Relaxed point defects in PNF2 (Cmc21)

Each is one defect in a periodic cell, named by the atoms that it adds and removes. Nearby atoms may have rearranged, and its site needn't be the most stable one. Unless it was free, the lattice is the bulk crystal's, which may come from another functional.

One interstitial H atom (F32HN16P16, charge +1), loosely relaxed in r2SCAN+rVV10:
65
Lattice="8.3723 -5.1432 0 -8.3723 -5.1432 0 0 -5.1432 -9.8142" pbc="T T T"
P -0.002 -14.632 -9.773
P -0.024 -9.501 -9.775
N -4.188 -7.22 -8.293
N 4.207 -7.203 -8.305
N -0.024 -9.736 -8.242
N 0.022 -4.59 -8.239
F -5.346 -9.53 -7.894
F -1.117 -11.971 -7.653
F 1.228 -11.898 -7.666
F -3.012 -9.432 -7.676
F 2.989 -9.384 -7.748
F 5.33 -9.411 -7.664
F -1.202 -6.782 -7.713
F 1.145 -6.806 -7.641
P -4.243 -8.534 -7.528
P 4.157 -8.444 -7.382
P 0.026 -10.981 -7.323
P -0.03 -5.845 -7.335
N -4.468 -8.334 -5.922
N 0.037 -10.751 -5.789
N 4.101 -8.203 -5.848
N -0.077 -5.625 -5.797
H -4.925 -9.148 -5.455
F -3.021 -6.325 -5.467
F 3.04 -11.126 -5.37
F -2.976 -11.207 -5.271
F -1.307 -8.639 -5.25
F 1.033 -8.473 -5.2
F 7.2 -8.526 -5.219
F 3.081 -5.92 -5.247
F 1.173 -3.475 -5.22
P -4.285 -7.015 -4.968
P -0.071 -9.505 -4.875
P 4.196 -6.979 -4.917
P -0.048 -4.385 -4.873
N -4.324 -7.299 -3.478
N 4.175 -7.197 -3.388
N -0.087 -9.728 -3.343
N -0.042 -4.603 -3.342
F -3.037 -9.392 -2.859
F 2.944 -9.354 -2.767
F -7.241 -6.763 -2.779
F 1.113 -6.806 -2.753
F -3.092 -4.292 -2.814
F -1.236 -6.779 -2.747
F 7.163 -6.798 -2.723
F 2.996 -4.318 -2.745
P -4.216 -8.484 -2.46
P 4.151 -8.441 -2.464
P -0.046 -10.968 -2.415
P -0.048 -5.843 -2.41
N -4.147 -8.184 -0.96
N -0.015 -10.728 -0.885
N 4.194 -8.184 -0.931
N -0.032 -5.602 -0.881
F -5.376 -6.039 -0.362
F -3.037 -5.971 -0.352
F -1.175 -8.532 -0.277
F 1.17 -8.534 -0.297
F 3.04 -5.973 -0.323
F 5.386 -5.994 -0.3
F -1.197 -3.402 -0.292
F 1.151 -3.41 -0.305
P -4.18 -6.952 -0.018
P 4.203 -6.936 -0.029

One interstitial H atom (F32HN16P16, charge -1), loosely relaxed in r2SCAN+rVV10:
65
Lattice="8.3723 -5.1432 0 -8.3723 -5.1432 0 0 -5.1432 -9.8142" pbc="T T T"
F -1.686 -14.156 -9.789
P -4.092 -12.297 -9.801
P 4.096 -12.295 -9.803
P -0.001 -9.396 -9.792
P -0.003 -14.333 -9.743
N -0.002 -9.657 -8.268
N -4.306 -7.403 -8.276
N 4.31 -7.408 -8.274
N 0.016 -4.37 -8.157
F -1.17 -11.857 -7.716
F 1.177 -11.852 -7.718
F -2.939 -9.473 -7.686
F 2.94 -9.476 -7.687
F -1.162 -6.65 -7.733
F 1.162 -6.663 -7.727
F -5.26 -9.669 -7.534
F 5.26 -9.671 -7.519
P 0.002 -10.916 -7.361
P 0.004 -5.671 -7.379
P -4.171 -8.605 -7.32
P 4.169 -8.607 -7.316
N 0.002 -10.704 -5.828
N -4.115 -8.31 -5.798
N 4.105 -8.308 -5.796
N 0.004 -5.569 -5.804
F -1.17 -8.496 -5.323
F 1.17 -8.494 -5.32
F -5.309 -6.114 -5.27
F 5.31 -6.117 -5.269
F -7.201 -8.488 -5.242
F 7.198 -8.493 -5.248
F -2.973 -6.101 -5.2
F 2.975 -6.094 -5.197
P 0 -9.436 -4.929
P -4.144 -7.061 -4.891
P 4.141 -7.059 -4.888
P -0.001 -4.31 -4.917
N -0.003 -9.602 -3.404
N -4.176 -7.288 -3.358
N 4.173 -7.285 -3.355
N -0.004 -4.516 -3.375
F -2.956 -4.324 -2.864
F 2.951 -4.325 -2.86
F -3.083 -9.522 -2.809
F 3.079 -9.519 -2.808
F -1.168 -6.711 -2.757
F 1.168 -6.708 -2.76
F -7.213 -6.623 -2.743
F 7.212 -6.628 -2.75
P -4.237 -8.552 -2.461
P 4.234 -8.552 -2.461
P -0.004 -10.785 -2.377
P -0.001 -5.744 -2.442
N -0.01 -10.481 -0.897
N 0.001 -5.482 -0.916
N -4.066 -3.218 -0.932
N 4.068 -3.217 -0.933
F -2.839 -6.329 -0.361
F 2.844 -6.325 -0.365
H -0.013 -7.857 -0.329
F -5.157 -6.076 -0.265
F 5.163 -6.076 -0.269
F -1.17 -3.298 -0.308
F 1.168 -3.297 -0.306
F 1.678 -8.999 -0.011

One interstitial H atom (F32HN16P16, atomic moments summing to 0.6 μB), loosely relaxed in r2SCAN+rVV10:
65
Lattice="8.3723 -5.1432 0 -8.3723 -5.1432 0 0 -5.1432 -9.8142" pbc="T T T"
P 0.033 -14.659 -9.792
P 4.237 -12.127 -9.755
N 0.115 -9.743 -8.28
F -2.871 -9.487 -8.325
N 4.269 -7.252 -8.31
N 0.057 -4.618 -8.262
N -4.13 -7.26 -8.239
F -1.094 -11.944 -7.761
F -1.106 -6.844 -7.765
F 3.063 -9.429 -7.711
F 1.244 -11.933 -7.614
F -5.068 -9.621 -7.644
F 5.404 -9.412 -7.578
F 1.229 -6.784 -7.597
P 0.051 -10.985 -7.359
P -3.888 -8.587 -7.415
P 4.208 -8.457 -7.349
P 0.011 -5.864 -7.346
N -0.047 -10.748 -5.829
N 4.106 -8.171 -5.829
N -4.709 -8.119 -5.82
N -0.112 -5.636 -5.815
H -5.273 -8.884 -5.419
F -3.126 -6.231 -5.387
F -3.084 -11.111 -5.282
F 6.969 -8.651 -5.201
F -1.303 -8.605 -5.227
F 1.036 -8.51 -5.232
F 2.955 -5.965 -5.222
F 0.93 -3.381 -5.227
F 2.985 -10.886 -5.082
P -0.092 -9.515 -4.897
P -4.401 -6.906 -4.853
P 4.134 -6.936 -4.907
P -0.186 -4.406 -4.883
N -0.082 -9.755 -3.367
N 4.163 -7.152 -3.377
N -0.144 -4.642 -3.355
N -4.323 -7.164 -3.33
F -3.064 -9.351 -2.898
F -3.164 -4.284 -2.874
F -7.264 -6.811 -2.816
F 1.116 -6.803 -2.832
F 2.969 -4.268 -2.838
F 2.877 -9.261 -2.744
F -1.223 -6.861 -2.712
F 7.144 -6.802 -2.727
P -4.244 -8.452 -2.46
P -0.044 -10.992 -2.438
P 4.13 -8.398 -2.449
P -0.059 -5.882 -2.428
N -8.343 -5.608 -0.91
N 0.018 -5.642 -0.902
N 4.166 -3.147 -0.927
N -4.136 -3.039 -0.929
F -2.983 -6.12 -0.449
F 1.29 -3.484 -0.369
F -1.038 -3.385 -0.351
F -1.154 -8.575 -0.296
F 1.191 -8.551 -0.318
F -5.323 -6.069 -0.345
F 3.048 -6.036 -0.258
F 5.385 -5.997 -0.293
P -4.153 -7.026 -0.024
P 0.085 -4.384 0.001

O in place of one F atom (F31N16OP16, charge +1), loosely relaxed in r2SCAN+rVV10:
64
Lattice="8.3723 -5.1432 0 -8.3723 -5.1432 0 0 -5.1432 -9.8142" pbc="T T T"
F 5.261 -11.348 -9.742
P 4.058 -12.296 -9.63
P -4.202 -12.238 -9.613
N -0.207 -9.647 -8.533
N -0.068 -4.505 -8.441
N -4.528 -7.454 -8.098
N 4.114 -7.314 -8.081
F 0.963 -11.863 -8.046
F 0.985 -6.814 -8.036
F -1.357 -11.767 -7.722
F -5.586 -9.79 -7.727
P -0.114 -10.858 -7.573
F 5.38 -9.503 -7.649
F 3.053 -9.551 -7.46
F -1.285 -6.551 -7.517
P 0.023 -5.731 -7.505
P -4.714 -8.661 -7.206
P 4.23 -8.581 -7.19
F -3.417 -9.373 -6.825
N 0.109 -10.597 -6.064
N 0.428 -5.454 -6.026
N -5.356 -8.364 -5.674
N 4.366 -8.391 -5.655
O -6.773 -8.177 -5.675
F 1.285 -8.452 -5.36
F -1.062 -8.424 -5.42
F 7.719 -8.369 -5.402
F -3.325 -6.979 -5.416
P 0.092 -9.399 -5.087
F 3.202 -6.186 -5.084
P 0.528 -4.194 -5.137
F 5.531 -6.196 -5.041
F -5.398 -5.928 -4.904
P -4.638 -7.22 -4.667
P 4.36 -7.153 -4.723
N 0.054 -9.679 -3.565
N 0.683 -4.422 -3.609
F -0.991 -6.35 -3.323
N -4.48 -7.531 -3.201
N 4.337 -7.39 -3.191
F 7.249 -6.743 -3
F 1.27 -6.795 -2.871
F -7.167 -6.68 -2.819
P 0.253 -5.644 -2.726
P -0.013 -10.889 -2.608
F 3.036 -9.523 -2.635
F -2.801 -9.33 -2.628
F 3.301 -4.723 -2.456
F -3.001 -4.492 -2.545
P 4.236 -8.623 -2.267
P -4.13 -8.685 -2.196
N 0.005 -5.422 -1.215
N -0.151 -10.619 -1.089
N -4.185 -3.238 -0.73
N 4.261 -3.215 -0.7
F -1.152 -3.22 -0.622
F 1.201 -8.534 -0.484
F -1.131 -8.337 -0.464
F 1.189 -3.313 -0.45
P -0.047 -9.393 -0.156
F -5.386 -6.2 -0.219
F 2.935 -6.189 -0.226
P -0.044 -4.225 -0.234
F -3.053 -6.113 -0.118

Si in place of one P atom (F32N16P15Si, charge +1), loosely relaxed in r2SCAN+rVV10:
64
Lattice="8.3723 -5.1432 0 -8.3723 -5.1432 0 0 -5.1432 -9.8142" pbc="T T T"
P 4.122 -12.12 -9.762
P -4.257 -12.113 -9.742
N 0.031 -5.081 -8.599
N -0.036 -9.843 -8.376
N 4.195 -7.254 -8.222
N -4.244 -7.234 -8.232
F 1.063 -12.064 -7.72
F -1.273 -11.983 -7.695
F -3.062 -9.43 -7.658
F 3.066 -9.479 -7.64
F -5.41 -9.432 -7.627
F 5.409 -9.418 -7.601
F 1.201 -7.1 -7.637
F -1.136 -7.073 -7.504
P 0.054 -6.105 -7.458
P -0.071 -11.058 -7.435
P -4.232 -8.477 -7.315
P 4.207 -8.492 -7.297
N 0.153 -5.44 -6.074
N -0.056 -10.754 -5.913
N -4.212 -8.233 -5.783
N 4.172 -8.238 -5.766
F 0.995 -8.458 -5.389
F 7.189 -8.563 -5.336
F -3.032 -11.154 -5.248
F -7.22 -8.446 -5.187
F 2.999 -6.057 -5.16
F -5.359 -6.034 -5.179
F -3.01 -6.035 -5.236
P -0.016 -9.543 -4.978
F -1.301 -8.7 -5.033
P 0.015 -4.322 -5.016
P -4.178 -6.986 -4.87
P 4.202 -6.985 -4.858
N -0.045 -4.779 -3.553
N 0.315 -9.905 -3.498
N -4.134 -7.221 -3.34
N 4.285 -7.21 -3.326
F 7.552 -7.034 -3.001
F 3.106 -9.425 -2.794
F -1.098 -6.974 -2.828
F 1.238 -6.839 -2.825
F 3.069 -4.295 -2.802
F -2.928 -4.248 -2.685
F -2.961 -9.372 -2.642
P 0.126 -11.07 -2.508
P 0.016 -5.947 -2.543
P 4.244 -8.454 -2.403
P -4.181 -8.45 -2.4
F -6.965 -6.751 -2.356
N -0.41 -10.476 -1.181
N -0.038 -5.584 -1.049
N -4.212 -3.069 -0.877
N 4.059 -3.042 -0.882
F 1.045 -8.301 -0.375
F -1.192 -3.41 -0.365
F 1.14 -3.43 -0.36
F -3.127 -5.985 -0.302
F 2.935 -6.043 -0.278
F 5.274 -5.995 -0.262
F -5.462 -6.027 -0.162
Si -0.188 -9.241 -0.098
P -0.033 -4.391 -0.077
F -1.446 -8.301 -0.039

Si in place of one P atom (F32N16P15Si, atomic moments summing to 0.7 μB), loosely relaxed in r2SCAN+rVV10:
64
Lattice="8.3723 -5.1432 0 -8.3723 -5.1432 0 0 -5.1432 -9.8142" pbc="T T T"
P -4.254 -12.122 -9.753
P 4.097 -12.119 -9.754
N 0.037 -4.889 -8.409
N -0.048 -9.806 -8.342
N -4.279 -7.222 -8.222
N 4.176 -7.239 -8.227
F 1.018 -12.076 -7.803
F -1.314 -11.936 -7.701
F -3.059 -9.405 -7.675
F 1.216 -7.005 -7.67
F -5.402 -9.433 -7.605
F 3.028 -9.445 -7.633
F 5.368 -9.422 -7.628
F -1.121 -6.998 -7.548
P -0.079 -11.051 -7.429
P 0.066 -6.018 -7.377
P -4.233 -8.467 -7.305
P 4.189 -8.476 -7.302
N 0.002 -10.813 -5.9
N 0.155 -5.623 -5.88
N -4.189 -8.232 -5.773
N 4.186 -8.234 -5.769
F 7.186 -8.66 -5.366
F 1.096 -8.541 -5.427
F -2.985 -11.179 -5.234
F -7.227 -8.507 -5.222
F -5.339 -6.025 -5.198
F -2.995 -6.034 -5.228
F 3.049 -6.031 -5.168
F -1.223 -8.704 -5.138
P 0.044 -9.577 -4.98
P 0.02 -4.391 -4.957
P -4.166 -6.98 -4.864
P 4.225 -6.986 -4.855
N 0.294 -9.846 -3.473
N -0.041 -4.645 -3.433
N -4.143 -7.196 -3.331
N 4.28 -7.205 -3.321
F 7.47 -6.95 -3.115
F -1.081 -6.916 -2.873
F 3.102 -9.412 -2.783
F 1.251 -6.759 -2.839
F 3.043 -4.262 -2.815
F -2.988 -9.373 -2.677
F -2.934 -4.245 -2.684
P 0.064 -11.044 -2.52
P 0.017 -5.889 -2.512
P -4.192 -8.438 -2.406
P 4.244 -8.447 -2.395
F -7.045 -6.781 -2.425
N 7.923 -5.465 -1.125
N -0.05 -5.648 -0.986
N -4.194 -3.068 -0.866
N 4.067 -3.059 -0.883
F 1.074 -8.455 -0.492
F 1.159 -3.48 -0.369
F -1.175 -3.427 -0.39
F 2.888 -6.075 -0.285
F -3.111 -6.007 -0.312
F 5.221 -5.965 -0.252
F -5.445 -6.025 -0.204
Si -0.178 -9.339 -0.079
F -1.407 -8.342 -0.112
P -0.032 -4.416 -0.057

Si in place of one P atom (F64N32P31Si, charge -1), loosely relaxed in r2SCAN+rVV10:
128
Lattice="-8.3723 0 9.8142 8.3723 0 9.8142 -8.3723 10.2865 0" pbc="T T T"
N -0.009 0.569 1.657
F -1.177 3.47 2.115
F -5.359 6.027 2.122
F -7.205 8.6 2.189
P -4.19 6.983 2.459
P -8.377 9.596 2.495
N -4.189 2.067 3.99
N -4.186 7.214 3.992
N -8.375 9.742 4.073
F -1.171 1.695 4.608
F 1.168 1.695 4.606
F -5.358 4.264 4.575
F -3.019 4.263 4.573
F -7.198 6.833 4.579
F -11.391 9.414 4.577
F -5.353 9.412 4.577
P -0.001 0.727 4.936
P -4.188 3.307 4.912
P -8.372 5.885 4.915
P -4.185 8.459 4.913
N -4.185 3.076 6.443
N -8.371 5.648 6.445
N 0.001 5.645 6.435
N -4.186 8.223 6.444
N 0 0.531 6.485
F -5.352 0.88 7.026
F -3.012 0.882 7.024
F 3.016 0.879 7.023
F -7.197 3.459 7.023
F -1.171 3.455 7.035
F 1.174 3.457 7.035
F -5.35 6.029 7.033
F -3.01 6.029 7.031
F -9.541 8.598 7.038
F -7.201 8.6 7.037
F -1.153 8.582 6.962
P -4.187 1.831 7.366
P 4.19 1.83 7.366
P -8.371 4.4 7.368
P 0.001 4.411 7.365
P -4.178 6.984 7.369
P -8.372 9.558 7.373
N -4.164 2.07 8.895
N 4.166 2.068 8.894
N -8.371 4.652 8.894
N 0.001 4.653 8.894
N -12.559 7.216 8.9
N -4.183 7.218 8.9
N -8.372 9.776 8.911
F -1.169 1.695 9.479
F 1.169 1.696 9.478
F -7.128 1.805 9.476
F -11.392 4.267 9.48
F -5.351 4.269 9.48
F -3.014 4.264 9.488
F 3.015 4.261 9.487
F -9.544 6.845 9.482
F -7.201 6.846 9.482
F -1.176 6.838 9.484
F 1.177 6.838 9.484
F -13.727 9.413 9.48
F -11.385 9.408 9.484
F -5.359 9.408 9.484
F -3.018 9.416 9.483
P 0.001 0.739 9.82
Si -8.376 0.851 9.833
P -4.19 3.308 9.819
P 4.191 3.306 9.819
P -8.372 5.888 9.816
P 0.001 5.898 9.82
P -12.565 8.463 9.821
P -4.178 8.464 9.821
N 0.001 0.51 11.35
N 0 5.649 11.349
N -8.372 5.658 11.35
N -4.183 3.075 11.352
N 4.184 3.074 11.352
N -12.555 8.224 11.352
N -4.19 8.223 11.353
F -5.343 0.872 11.933
F -3.003 0.887 11.935
F 3.004 0.885 11.936
F 5.344 0.872 11.934
F -7.193 3.471 11.928
F -1.17 3.454 11.935
F 1.173 3.457 11.933
F -11.391 6.028 11.937
F -5.352 6.026 11.937
F -3.012 6.028 11.936
F -9.539 8.596 11.913
F -7.201 8.597 11.91
F -1.175 8.597 12.007
P -4.185 1.829 12.271
P 4.186 1.829 12.271
P -8.371 4.406 12.266
P 0.001 4.41 12.271
P -4.181 6.982 12.274
P -8.37 9.55 12.269
N -4.182 2.066 13.804
N -8.371 4.638 13.8
N 0.001 4.644 13.802
N -4.185 7.214 13.806
N -8.368 9.768 13.793
F -1.163 1.674 14.371
F 1.173 1.677 14.364
F -5.354 4.262 14.387
F -3.014 4.264 14.389
F -9.545 6.831 14.377
F -7.2 6.833 14.377
F -1.175 6.831 14.394
F -11.386 9.408 14.384
F -5.358 9.406 14.384
P 0.008 0.717 14.737
P -4.183 3.306 14.726
P -8.372 5.882 14.718
P -4.186 8.459 14.727
N 0.014 0.489 16.249
N -4.185 3.075 16.257
N -4.183 8.222 16.258
F -3.016 0.881 16.839
F -1.171 3.457 16.837
F -5.359 6.026 16.845
F -3.018 6.029 16.847
F -7.197 8.585 16.783
P -4.191 6.983 17.183
P -8.364 9.54 17.221
N -8.375 9.762 18.718
F -1.247 1.805 19.28

Ge in place of one P atom (F32GeN16P15, charge +1), loosely relaxed in r2SCAN+rVV10:
64
Lattice="8.3723 -5.1432 0 -8.3723 -5.1432 0 0 -5.1432 -9.8142" pbc="T T T"
P -4.304 -12.038 -9.79
P 4.306 -12.038 -9.79
N -0.004 -5.245 -9.025
N 0.001 -10.047 -8.355
N -4.166 -7.146 -8.263
N 4.167 -7.147 -8.263
F -1.164 -7.16 -7.778
F 1.17 -7.153 -7.779
F -3.071 -9.397 -7.71
F 3.073 -9.398 -7.711
F -5.416 -9.312 -7.724
F 5.417 -9.311 -7.723
P 0.001 -6.166 -7.702
F -1.161 -12.142 -7.53
F 1.164 -12.141 -7.529
P -4.207 -8.407 -7.363
P 4.208 -8.407 -7.363
P 0.001 -11.142 -7.281
N -0.002 -5.372 -6.416
N 0 -10.806 -5.778
N -4.205 -8.199 -5.826
N 4.204 -8.2 -5.826
F -7.197 -8.572 -5.367
F 7.196 -8.572 -5.364
F -3.057 -11.107 -5.265
F 3.055 -11.107 -5.264
F -2.968 -6.034 -5.259
F 2.965 -6.036 -5.259
P 0 -4.406 -5.197
F -1.173 -8.702 -4.971
F 1.168 -8.699 -4.971
P -4.173 -6.947 -4.915
P 4.172 -6.948 -4.915
P -0.001 -9.676 -4.739
N 0.001 -4.886 -3.742
N -4.195 -7.164 -3.38
N 4.193 -7.164 -3.381
N 0 -10.074 -3.234
F -1.169 -6.943 -2.856
F 1.17 -6.943 -2.856
F -2.985 -4.207 -2.803
F 2.986 -4.209 -2.803
F 3.043 -9.351 -2.699
F -3.042 -9.349 -2.7
P 0.001 -5.953 -2.637
P -4.23 -8.39 -2.436
P 4.231 -8.39 -2.436
F -7.208 -7.021 -2.298
F 7.206 -7.019 -2.294
P 0 -11.175 -2.181
N 0 -5.58 -1.141
N -4.287 -8.123 -0.912
N 4.288 -8.122 -0.913
N 0.005 -10.458 -0.745
F -3.235 -5.85 -0.365
F 3.237 -5.85 -0.366
F -1.432 -7.89 -0.185
F 1.432 -7.889 -0.182
F -5.564 -6.02 -0.227
F 5.566 -6.02 -0.226
F -1.172 -3.526 -0.243
F 1.17 -3.523 -0.244
Ge 0.001 -8.79 -0.058
P 0 -4.513 -0.033

Ge in place of one P atom (F32GeN16P15, atomic moments summing to 0.7 μB), loosely relaxed in r2SCAN+rVV10:
64
Lattice="8.3723 -5.1432 0 -8.3723 -5.1432 0 0 -5.1432 -9.8142" pbc="T T T"
P -0.046 -9.557 -9.786
N -0.003 -9.803 -8.256
N -4.181 -7.226 -8.284
N 4.222 -7.236 -8.293
N 0.26 -4.649 -8.149
F -1.074 -6.87 -7.774
F -1.093 -12.046 -7.66
F 1.243 -11.954 -7.662
F -5.252 -9.482 -7.723
F -2.918 -9.36 -7.666
F 3.067 -9.447 -7.728
F 5.41 -9.41 -7.654
F 1.255 -6.895 -7.513
P -4.146 -8.467 -7.363
P 4.213 -8.472 -7.365
P 0.039 -11.044 -7.336
P 0.064 -5.938 -7.299
N 0.019 -10.798 -5.804
N -4.201 -8.231 -5.831
N 4.158 -8.227 -5.835
N -0.133 -5.677 -5.778
F -3.052 -11.158 -5.289
F -3.058 -6.006 -5.283
F 1.071 -3.464 -5.272
F -1.218 -8.648 -5.188
F 1.121 -8.561 -5.215
F 7.103 -8.624 -5.213
F -5.399 -6.059 -5.228
F 2.978 -6.042 -5.241
P -0.01 -9.561 -4.879
P -4.198 -6.984 -4.914
P 4.168 -6.98 -4.918
P -0.084 -4.41 -4.875
N -4.152 -7.214 -3.383
N 4.204 -7.205 -3.386
N 0.031 -9.815 -3.346
N -0.041 -4.637 -3.349
F 7.327 -6.973 -3.008
F 3.003 -4.265 -2.872
F 3.037 -9.407 -2.809
F -1.066 -6.908 -2.779
F 1.271 -6.737 -2.794
F -2.997 -4.253 -2.795
F -3.03 -9.409 -2.737
F -7.095 -6.809 -2.687
P -0.001 -11.103 -2.481
P -4.219 -8.458 -2.462
P 4.199 -8.448 -2.46
P 0.038 -5.886 -2.429
N 8.081 -5.787 -0.95
N 0.014 -5.642 -0.904
N -4.17 -3.066 -0.932
N 4.042 -3.079 -0.938
F 1.199 -8.388 -0.602
F -3.126 -6.014 -0.411
F -5.461 -6.051 -0.255
F 2.933 -6.073 -0.311
F 5.264 -5.964 -0.341
F -1.276 -3.535 -0.286
F 1.061 -3.385 -0.305
F -1.494 -8.381 -0.207
Ge -0.099 -9.396 -0.049
P -4.252 -6.991 -0.006
P 4.147 -6.977 0

Ge in place of one P atom (F64GeN32P31, charge -1), loosely relaxed in r2SCAN+rVV10:
128
Lattice="-8.3723 0 9.8142 8.3723 0 9.8142 -8.3723 10.2865 0" pbc="T T T"
N -0.004 0.628 1.795
F -1.176 3.461 2.12
F -5.361 6.026 2.131
F -7.207 8.608 2.197
P -4.19 6.979 2.468
P -8.374 9.591 2.553
N -4.189 2.061 3.993
N -4.187 7.209 4.001
N -8.373 9.684 4.133
F -1.171 1.649 4.634
F 1.169 1.65 4.633
F -5.356 4.259 4.58
F -3.016 4.257 4.574
F -7.198 6.825 4.588
F -11.393 9.41 4.585
F -5.353 9.408 4.585
P -4.186 3.302 4.916
P -8.372 5.878 4.929
P -4.185 8.454 4.921
P -0.001 0.689 4.976
N -4.182 3.072 6.448
N 0 0.512 6.528
N -8.372 5.65 6.46
N 0 5.63 6.45
N -4.186 8.219 6.453
F -1.163 8.544 6.936
F -5.345 0.878 7.038
F -3.007 0.877 7.024
F 3.009 0.874 7.024
F -1.171 3.44 7.046
F 1.173 3.442 7.046
F -7.198 3.462 7.031
F -5.349 6.026 7.046
F -3.009 6.027 7.04
F -9.541 8.579 7.076
F -7.2 8.582 7.075
P -4.177 1.829 7.373
P 4.178 1.828 7.373
P -8.371 4.402 7.382
P 0.001 4.395 7.381
P -4.178 6.981 7.38
P -8.371 9.536 7.417
N -4.142 2.07 8.901
N 4.143 2.068 8.9
N 0.001 4.631 8.911
N -8.372 4.657 8.908
N -12.565 7.217 8.911
N -4.177 7.218 8.91
N -8.371 9.752 8.955
F -7.032 1.891 9.428
F -1.17 1.676 9.503
F 1.169 1.678 9.503
F -11.407 4.267 9.48
F -5.336 4.268 9.48
F -3 4.266 9.5
F 3.001 4.263 9.5
F -9.545 6.844 9.501
F -7.201 6.845 9.501
F -1.177 6.815 9.499
F 1.178 6.816 9.499
F -13.726 9.418 9.494
F -11.386 9.408 9.494
F -5.356 9.407 9.494
F -3.015 9.418 9.495
Ge -8.372 0.83 9.844
P -4.177 3.308 9.825
P 4.178 3.306 9.825
P -8.372 5.888 9.837
P 0.001 5.876 9.833
P -12.566 8.463 9.831
P -4.176 8.463 9.831
P 0 0.725 9.854
N 0 0.511 11.387
N -4.179 3.074 11.358
N 4.179 3.072 11.358
N 0.001 5.632 11.364
N -8.372 5.657 11.37
N -12.558 8.222 11.362
N -4.186 8.222 11.363
F -5.333 0.863 11.934
F -2.994 0.886 11.944
F 2.996 0.883 11.945
F 5.334 0.863 11.934
F -7.192 3.464 11.935
F -11.392 6.024 11.943
F -5.35 6.023 11.943
F -3.009 6.027 11.945
F -9.542 8.592 11.94
F -7.199 8.594 11.94
F -1.17 3.44 11.956
F 1.173 3.442 11.955
F -1.168 8.606 12.014
P -4.18 1.826 12.274
P 4.18 1.826 12.274
P -8.371 4.397 12.275
P 0.001 4.396 12.292
P -4.181 6.979 12.282
P -8.371 9.543 12.297
N -4.183 2.061 13.807
N -8.372 4.624 13.811
N 0.001 4.633 13.823
N -4.185 7.209 13.815
N -8.372 9.759 13.825
F -1.171 1.663 14.403
F 1.17 1.665 14.403
F -5.357 4.255 14.389
F -3.017 4.26 14.394
F -9.545 6.816 14.392
F -7.201 6.818 14.392
F -1.175 6.823 14.403
F -11.386 9.404 14.392
F -5.36 9.402 14.393
P -4.186 3.302 14.731
P -8.372 5.866 14.733
P -4.187 8.454 14.736
P 0 0.709 14.765
N 0 0.47 16.282
N -4.19 3.071 16.262
N -4.186 8.219 16.267
F -7.205 8.546 16.744
F -1.171 3.461 16.845
F -3.026 0.878 16.851
F -5.36 6.025 16.855
F -3.02 6.027 16.859
P -4.192 6.981 17.194
P -8.369 9.488 17.209
N -8.364 9.609 18.726
F -1.342 1.883 19.234

C in place of one N atom (CF32N15P16, charge +1), loosely relaxed in r2SCAN+rVV10:
64
Lattice="8.3723 -5.1432 0 -8.3723 -5.1432 0 0 -5.1432 -9.8142" pbc="T T T"
P 4.212 -12.148 -9.757
F 1.342 -13.661 -9.704
P -4.071 -12.108 -9.732
C -0.546 -5.156 -8.727
N 0.075 -9.828 -8.414
N -4.101 -7.234 -8.225
N 4.241 -7.203 -8.201
F -0.95 -12.12 -7.863
F 3.043 -9.413 -7.693
F 1.353 -11.889 -7.628
F -5.373 -9.388 -7.644
F -3.026 -9.446 -7.554
F 1.265 -6.852 -7.618
P 0.08 -11.031 -7.453
F 5.382 -9.376 -7.513
F -1.005 -7.332 -7.359
P -0.073 -6.124 -7.447
P -4.184 -8.458 -7.28
P 4.172 -8.441 -7.275
N -0.189 -5.217 -6.236
N -0.114 -10.765 -5.942
N -4.253 -8.198 -5.756
N 4.047 -8.203 -5.749
F -7.216 -8.427 -5.365
F 0.872 -8.473 -5.332
F -3.055 -6.023 -5.171
F 5.178 -5.973 -5.197
F 2.968 -11.141 -5.149
F -1.439 -8.741 -5.115
F 7.199 -8.387 -5.083
F 2.832 -6.051 -5.111
P -0.153 -9.574 -4.972
P -0.001 -4.235 -5.041
P -4.238 -6.963 -4.826
P 4.052 -6.965 -4.821
N 0.182 -4.791 -3.634
N 0.024 -9.888 -3.46
N -4.241 -7.207 -3.295
N 4.12 -7.206 -3.292
F -1.234 -6.764 -2.915
F -2.946 -9.361 -2.774
F -7.418 -7.069 -2.842
F 1.089 -7.009 -2.818
F -3.019 -4.256 -2.802
F 3.003 -9.422 -2.677
P 0.017 -5.923 -2.594
F 3.087 -4.295 -2.632
P -0.004 -11.066 -2.493
F 7.044 -6.695 -2.476
P 4.188 -8.464 -2.393
P -4.128 -8.445 -2.37
N 0.018 -5.571 -1.097
N -8 -5.498 -1.009
N -4.103 -3.11 -0.859
N -4.025 -8.205 -0.842
F -0.849 -8.346 -0.673
F 1.335 -3.493 -0.402
F -0.994 -3.333 -0.397
F 2.977 -6.128 -0.266
F -5.233 -6.015 -0.294
F 5.313 -5.984 -0.307
F -2.889 -6.008 -0.207
P 0.117 -9.397 -0.13
P 0.106 -4.386 -0.115
